Relaxed surfaces of As4I4Zn5Be3 (P1)

Miller indices refer to the conventional cell with roughly a = 7.1 Å, b = 8.3 Å, c = 6.7 Å, alpha = 90.0°, beta = 90.0°, gamma = 90.0°. A slab's termination, or an adsorbate's site, needn't be the most stable one. Unless it was free, the lattice is the bulk crystal's, which may come from another functional.

A (011) slab (12 As, 9 Be, 12 I and 15 Zn atoms), relaxed in r2SCAN+rVV10 with the first 16 atoms held:
48
Lattice="7.1219 0 0 0.0278 10.6731 0 0 0 28.7251" pbc="T T F"
Zn 0.913 2.7 12.336
As 0.497 7.296 12.338
Zn 2.66 8.213 12.357
As 3.05 1.744 12.487
Zn 4.442 3.575 13
Zn 6.135 8.992 13.021
As 6.581 3.563 13.966
Zn 0.346 5.735 14.1
As 4.037 9.056 14.076
Be 3.178 0.405 14.237
I 0.711 0.026 15.138
I 3.017 5.355 15.098
Be 6.722 2.268 15.714
Be 3.969 7.64 15.777
I 4.263 1.513 16.321
I 6.393 6.944 16.39
As 0.377 0.713 6.609
As 3.211 5.472 6.897
Zn 4.852 6.892 7.636
Zn 2.126 1.735 7.718
Zn 5.852 1.902 7.71
Zn 1.504 6.784 7.689
Zn 0.238 10.004 8.55
As 6.742 7.711 8.708
As 3.967 2.479 8.947
Be 3.322 4.574 8.924
I 3.023 9.514 9.869
I 0.714 4.212 9.952
Be 6.774 6.453 10.523
Be 3.959 1.048 10.631
I 6.404 0.415 11.115
I 4.301 5.711 11.076
Zn 2.627 3.954 17.486
Zn 0.96 9.227 17.547
As 0.461 3.053 17.56
As 3.079 8.226 17.695
Zn 6.147 4.815 18.185
Zn 4.471 10.059 18.232
As 4.006 4.842 19.18
As 6.627 10.076 19.198
Zn 0.37 1.609 19.445
Be 3.178 6.884 19.46
I 2.94 1.169 20.444
Be 4.307 3.115 20.428
I 0.789 6.467 20.417
Be 6.411 8.309 20.38
I 4.377 7.852 21.488
I 6.273 2.755 21.658

A (011) slab (16 As, 12 Be, 16 I and 20 Zn atoms), relaxed in r2SCAN+rVV10 with the first 24 atoms held:
64
Lattice="7.1219 0 0 0.0278 10.6731 0 0 0 34.2007" pbc="T T F"
I 4.263 1.513 13.558
I 6.393 6.944 13.627
As 0.476 3.101 14.771
Zn 2.639 4.018 14.789
Zn 0.919 9.178 14.768
As 3.056 8.222 14.919
Zn 4.449 10.053 15.433
Zn 6.114 4.797 15.454
As 6.587 10.041 16.399
Zn 0.325 1.54 16.533
As 4.016 4.861 16.509
Be 3.185 6.883 16.67
I 2.995 1.16 17.531
I 0.717 6.504 17.57
Be 6.729 8.746 18.147
Be 3.948 3.444 18.21
I 6.371 2.749 18.822
I 4.269 7.991 18.753
Zn 0.898 4.983 19.964
As 0.482 9.579 19.966
Zn 2.645 10.496 19.985
As 3.035 4.027 20.115
Zn 6.093 0.602 20.649
Zn 4.427 5.858 20.628
I 3.066 9.547 7.127
I 0.596 4.226 7.178
I 6.415 0.411 8.306
Be 4.041 0.539 8.42
I 4.274 5.744 8.398
Be 6.654 5.92 8.386
Zn 0.775 2.621 9.438
Zn 2.813 8.107 9.486
As 0.549 7.378 9.568
As 2.988 1.818 9.771
Zn 4.447 3.596 10.274
Zn 6.157 9.023 10.308
As 6.608 3.566 11.187
Zn 0.369 5.756 11.317
As 4.022 9.069 11.298
Be 3.14 0.421 11.491
I 3.012 5.363 12.344
I 0.696 0.024 12.376
Be 6.723 2.284 12.944
Be 3.974 7.657 13.008
As 6.564 5.853 21.588
As 3.995 0.684 21.68
Zn 0.338 8.022 21.733
Be 3.15 2.701 21.889
I 0.706 2.301 22.835
I 2.994 7.63 22.771
Be 6.685 4.529 23.31
Be 3.949 9.922 23.334
I 4.268 3.742 23.997
I 6.391 9.224 24.076
As 0.38 5.442 25.15
As 3.08 10.599 25.253
Zn 2.556 6.341 25.413
Zn 0.86 0.769 25.578
Zn 5.773 6.908 25.825
Zn 4.783 1.369 25.965
Be 3.511 8.869 26.388
Zn 7.12 3.587 26.482
As 3.903 7.012 27.237
As 6.642 1.524 27.376
